Relaxed structures from a DFT study of H2S adsorbed on bare cubic TaN(100), distorted

They can include metastable forms and reference structures, such as a clean host or a free molecule. Learned potentials proposed many of the starting structures, and made any amorphous part.

A slab (H2N48STa48), relaxed in RPBE with the first 32 atoms held:
99
Lattice="12.5552 0 0 0 12.5552 0 0 0 22.2596" pbc="T T F"
N 0 0 5.059
N 3.139 0 5.059
N 6.277 0 5.059
N 9.416 0 5.059
Ta 1.569 1.569 5.059
Ta 4.708 1.569 5.059
Ta 7.846 1.569 5.059
Ta 10.986 1.569 5.059
N 0 3.139 5.059
N 3.139 3.139 5.059
N 6.277 3.139 5.059
N 9.416 3.139 5.059
Ta 1.569 4.708 5.059
Ta 4.708 4.708 5.059
Ta 7.846 4.708 5.059
Ta 10.986 4.708 5.059
N 0 6.277 5.059
N 3.139 6.277 5.059
N 6.277 6.277 5.059
N 9.416 6.277 5.059
Ta 1.569 7.846 5.059
Ta 4.708 7.846 5.059
Ta 7.846 7.846 5.059
Ta 10.986 7.846 5.059
N 0 9.416 5.059
N 3.139 9.416 5.059
N 6.277 9.416 5.059
N 9.416 9.416 5.059
Ta 1.569 10.986 5.059
Ta 4.708 10.986 5.059
Ta 7.846 10.986 5.059
Ta 10.986 10.986 5.059
Ta 2.931 0 7.249
N 4.653 1.397 7.192
N 10.966 1.398 7.225
N 7.862 1.736 7.231
N 1.615 1.754 7.193
Ta 9.552 3.143 7.209
N 1.602 4.527 7.188
N 7.847 4.535 7.22
N 4.703 4.902 7.161
N 10.976 4.88 7.225
Ta 9.275 6.272 7.213
N 4.676 7.656 7.195
N 10.968 7.675 7.226
N 1.621 8.019 7.198
N 7.869 8.023 7.212
Ta 3.344 9.41 7.247
Ta 9.559 9.419 7.211
N 1.614 10.8 7.191
N 7.855 10.811 7.226
N 4.662 11.167 7.19
N 10.978 11.156 7.226
Ta 9.274 12.547 7.207
Ta 0.134 -0.001 7.275
Ta 6.132 3.142 7.301
Ta 12.468 3.137 7.291
Ta 3.342 3.163 7.269
Ta 0.138 6.279 7.273
Ta 2.95 6.265 7.258
Ta 6.372 6.274 7.312
Ta 6.144 9.412 7.282
Ta 12.476 9.413 7.291
Ta 6.357 12.553 7.291
Ta 7.717 1.445 9.346
Ta 4.826 1.461 9.332
Ta 1.455 1.644 9.33
Ta 11.112 1.682 9.342
Ta 1.44 4.635 9.327
Ta 11.109 4.597 9.342
Ta 7.74 4.818 9.341
Ta 7.747 7.75 9.333
Ta 4.822 7.805 9.329
Ta 1.456 7.926 9.333
Ta 11.118 7.961 9.342
Ta 1.463 10.909 9.329
Ta 11.117 10.873 9.346
Ta 4.821 11.043 9.329
Ta 7.723 11.088 9.344
Ta 4.777 4.734 9.39
N 3.155 3.112 9.507
N 9.435 3.135 9.478
N 3.089 6.292 9.481
N 9.408 6.274 9.485
N 3.18 9.419 9.509
N 9.437 9.42 9.484
N 3.101 12.549 9.496
N 9.4 12.552 9.476
N 12.53 -0.001 9.666
N 6.322 3.116 9.655
N 12.531 6.281 9.664
N 6.311 9.415 9.688
N 6.271 6.298 9.919
N 0.021 3.138 10.017
N 0.027 9.42 10.021
N 6.254 12.54 10.024
S 4.478 4.646 12.098
H 4.662 3.32 12.343
H 5.741 4.95 12.497

A slab (H2N48STa48), relaxed in rev-vdW-DF2 with the first 32 atoms held:
99
Lattice="12.4534 0 0 0 12.4534 0 0 0 22.0792" pbc="T T F"
N 0 0 5.018
N 3.113 0 5.018
N 6.226 0 5.018
N 9.339 0 5.018
Ta 1.557 1.557 5.018
Ta 4.67 1.557 5.018
Ta 7.783 1.557 5.018
Ta 10.897 1.557 5.018
N 0 3.113 5.018
N 3.113 3.113 5.018
N 6.226 3.113 5.018
N 9.339 3.113 5.018
Ta 1.557 4.67 5.018
Ta 4.67 4.67 5.018
Ta 7.783 4.67 5.018
Ta 10.897 4.67 5.018
N 0 6.226 5.018
N 3.113 6.226 5.018
N 6.226 6.226 5.018
N 9.339 6.226 5.018
Ta 1.557 7.783 5.018
Ta 4.67 7.783 5.018
Ta 7.783 7.783 5.018
Ta 10.897 7.783 5.018
N 0 9.339 5.018
N 3.113 9.339 5.018
N 6.226 9.339 5.018
N 9.339 9.339 5.018
Ta 1.557 10.897 5.018
Ta 4.67 10.897 5.018
Ta 7.783 10.897 5.018
Ta 10.897 10.897 5.018
N 1.572 1.738 7.147
N 7.774 4.503 7.132
N 10.888 4.837 7.148
N 4.672 4.853 7.132
N 4.691 7.608 7.069
N 10.89 7.617 7.145
N 1.575 7.961 7.141
N 7.779 7.96 7.122
N 1.576 10.716 7.147
Ta 0.12 0.001 7.221
Ta 2.91 0.002 7.179
Ta 9.19 0.009 7.157
N 4.627 1.369 7.156
N 10.883 1.396 7.169
N 7.782 1.726 7.173
Ta 3.282 3.114 7.181
Ta 9.464 3.123 7.178
N 1.588 4.507 7.153
Ta 0.136 6.225 7.222
Ta 2.963 6.248 7.186
Ta 9.182 6.227 7.152
Ta 3.299 9.322 7.197
Ta 9.471 9.333 7.173
Ta 12.346 9.345 7.247
N 7.79 10.737 7.17
N 4.627 11.076 7.152
N 10.876 11.066 7.17
Ta 6.32 0.003 7.25
Ta 6.097 3.115 7.259
Ta 12.351 3.117 7.256
Ta 6.382 6.249 7.288
Ta 6.085 9.324 7.274
Ta 4.677 4.566 9.242
Ta 4.746 1.524 9.271
Ta 7.684 1.478 9.283
Ta 1.474 1.602 9.265
Ta 10.996 1.636 9.276
Ta 1.465 4.626 9.264
Ta 10.995 4.578 9.259
N 9.446 6.226 9.313
Ta 1.451 7.831 9.255
Ta 10.995 7.879 9.256
Ta 1.469 10.847 9.26
Ta 10.998 10.826 9.276
Ta 4.752 10.929 9.264
Ta 7.681 10.975 9.276
N 3.076 -0.001 9.42
N 9.341 0.001 9.408
N 9.347 3.112 9.428
Ta 7.713 4.83 9.389
N 3.049 6.215 9.402
Ta 7.717 7.623 9.392
Ta 4.668 7.831 9.416
N 9.35 9.343 9.416
N 3.096 9.386 9.449
N 3.122 3.076 9.495
N 6.03 6.205 9.483
N 12.434 0.005 9.6
N 6.263 3.123 9.609
N 12.443 6.223 9.575
N 6.281 9.333 9.568
N 6.186 0.002 9.788
N 0.022 3.107 9.815
N 0.018 9.352 9.823
H 4.613 7.906 11.21
S 7.945 6.245 11.613
H 6.663 6.298 12.07

A slab (H2N48STa48), relaxed in vdW-DF2 with the first 32 atoms held:
99
Lattice="12.7711 0 0 0 12.7711 0 0 0 22.6424" pbc="T T F"
N 0 0 5.146
N 3.193 0 5.146
N 6.385 0 5.146
N 9.578 0 5.146
Ta 1.596 1.596 5.146
Ta 4.789 1.596 5.146
Ta 7.981 1.596 5.146
Ta 11.175 1.596 5.146
N 0 3.193 5.146
N 3.193 3.193 5.146
N 6.385 3.193 5.146
N 9.578 3.193 5.146
Ta 1.596 4.789 5.146
Ta 4.789 4.789 5.146
Ta 7.981 4.789 5.146
Ta 11.175 4.789 5.146
N 0 6.385 5.146
N 3.193 6.385 5.146
N 6.385 6.385 5.146
N 9.578 6.385 5.146
Ta 1.596 7.981 5.146
Ta 4.789 7.981 5.146
Ta 7.981 7.981 5.146
Ta 11.175 7.981 5.146
N 0 9.578 5.146
N 3.193 9.578 5.146
N 6.385 9.578 5.146
N 9.578 9.578 5.146
Ta 1.596 11.175 5.146
Ta 4.789 11.175 5.146
Ta 7.981 11.175 5.146
Ta 11.175 11.175 5.146
N 4.845 7.767 7.219
N 4.703 1.375 7.325
N 1.664 1.792 7.34
N 1.679 4.643 7.344
N 7.821 4.656 7.268
N 4.799 5 7.313
N 11.159 7.815 7.32
N 8.044 8.072 7.297
N 1.646 8.202 7.328
Ta 9.731 9.609 7.321
N 1.652 11.008 7.331
N 4.724 11.333 7.325
Ta 9.407 12.767 7.321
Ta 0.136 0.044 7.397
Ta 2.937 0.014 7.367
N 11.104 1.551 7.363
N 8.012 1.792 7.384
Ta 3.415 3.202 7.366
Ta 6.204 3.166 7.433
Ta 9.607 3.384 7.367
N 11.309 4.926 7.37
Ta 9.509 6.223 7.361
Ta 0.206 6.412 7.386
Ta 3.021 6.432 7.378
Ta 3.444 9.525 7.396
N 7.994 10.985 7.401
N 11.153 11.397 7.396
Ta 12.746 3.205 7.519
Ta 6.241 9.537 7.452
Ta 12.698 9.615 7.462
Ta 6.451 12.763 7.465
Ta 6.544 6.423 7.591
Ta 4.909 1.453 9.534
Ta 11.317 1.788 9.55
Ta 4.856 4.597 9.503
Ta 1.47 4.721 9.547
N 9.726 6.442 9.535
Ta 1.426 8.124 9.526
Ta 11.308 8.149 9.513
Ta 1.458 11.079 9.531
Ta 4.936 11.267 9.533
N 9.521 0.021 9.593
Ta 7.811 1.448 9.561
Ta 1.457 1.745 9.56
N 9.635 3.236 9.638
Ta 11.352 4.697 9.559
N 3.137 6.428 9.568
N 3.166 9.633 9.638
N 9.635 9.598 9.608
Ta 11.32 11.065 9.558
Ta 7.837 11.309 9.56
N 3.179 12.756 9.578
N 3.214 3.158 9.695
Ta 7.971 5.021 9.682
Ta 7.889 7.808 9.672
Ta 4.766 7.985 9.691
N 12.727 0.045 9.778
N 6.435 3.189 9.836
N 6.146 6.326 9.808
N 0.016 6.413 9.779
N 6.464 9.563 9.797
N 0.025 3.22 10.298
N 0 9.612 10.273
N 6.357 12.754 10.289
H 4.69 8.12 11.479
S 8.196 6.433 11.955
H 6.924 6.426 12.422

A slab (H2N48STa48), relaxed in RPBE with the first 32 atoms held:
99
Lattice="12.5552 0 0 0 12.5552 0 0 0 22.2596" pbc="T T F"
N 0 0 5.059
N 3.139 0 5.059
N 6.277 0 5.059
N 9.416 0 5.059
Ta 1.569 1.569 5.059
Ta 4.708 1.569 5.059
Ta 7.846 1.569 5.059
Ta 10.986 1.569 5.059
N 0 3.139 5.059
N 3.139 3.139 5.059
N 6.277 3.139 5.059
N 9.416 3.139 5.059
Ta 1.569 4.708 5.059
Ta 4.708 4.708 5.059
Ta 7.846 4.708 5.059
Ta 10.986 4.708 5.059
N 0 6.277 5.059
N 3.139 6.277 5.059
N 6.277 6.277 5.059
N 9.416 6.277 5.059
Ta 1.569 7.846 5.059
Ta 4.708 7.846 5.059
Ta 7.846 7.846 5.059
Ta 10.986 7.846 5.059
N 0 9.416 5.059
N 3.139 9.416 5.059
N 6.277 9.416 5.059
N 9.416 9.416 5.059
Ta 1.569 10.986 5.059
Ta 4.708 10.986 5.059
Ta 7.846 10.986 5.059
Ta 10.986 10.986 5.059
N 4.741 7.663 7.115
Ta 2.916 0.003 7.249
Ta 9.26 0.011 7.209
N 4.641 1.38 7.199
N 10.963 1.408 7.23
N 7.854 1.745 7.235
N 1.601 1.756 7.196
Ta 3.32 3.149 7.242
Ta 9.541 3.157 7.225
N 1.616 4.549 7.202
N 7.835 4.542 7.191
N 4.722 4.901 7.178
N 10.982 4.88 7.205
Ta 9.264 6.277 7.207
N 10.984 7.677 7.2
N 1.6 8.023 7.189
N 7.845 8.025 7.179
Ta 9.55 9.405 7.22
N 1.603 10.802 7.191
N 7.862 10.823 7.227
N 4.642 11.167 7.194
N 10.957 11.16 7.228
Ta 0.119 0.004 7.269
Ta 6.351 0.005 7.28
Ta 6.149 3.139 7.308
Ta 12.47 3.143 7.293
Ta 0.145 6.276 7.27
Ta 2.989 6.301 7.252
Ta 3.34 9.387 7.264
Ta 6.136 9.402 7.323
Ta 12.463 9.423 7.283
Ta 6.443 6.304 7.371
Ta 4.805 1.496 9.335
Ta 1.469 1.652 9.335
Ta 11.112 1.681 9.345
Ta 1.459 4.636 9.33
Ta 4.721 4.593 9.299
Ta 11.111 4.602 9.325
Ta 1.442 7.925 9.322
Ta 11.107 7.962 9.321
Ta 1.462 10.903 9.326
Ta 11.111 10.889 9.343
Ta 4.812 11.056 9.329
Ta 7.711 11.091 9.342
Ta 7.712 1.46 9.354
N 9.527 6.28 9.386
N 3.1 -0.001 9.489
N 9.393 0.003 9.475
N 9.447 3.138 9.494
Ta 7.774 4.887 9.47
N 3.068 6.267 9.467
Ta 7.776 7.668 9.475
Ta 4.707 7.897 9.493
N 9.448 9.422 9.482
N 3.121 9.469 9.526
N 3.158 3.098 9.582
N 6.066 6.252 9.588
N 12.554 6.276 9.647
N 6.333 9.414 9.642
N 12.532 0.007 9.665
N 6.313 3.145 9.688
N 6.238 0 10.009
N 0.018 3.138 10.007
N 0.011 9.428 10.011
H 4.632 7.992 11.286
S 8.027 6.293 11.73
H 6.755 6.343 12.205
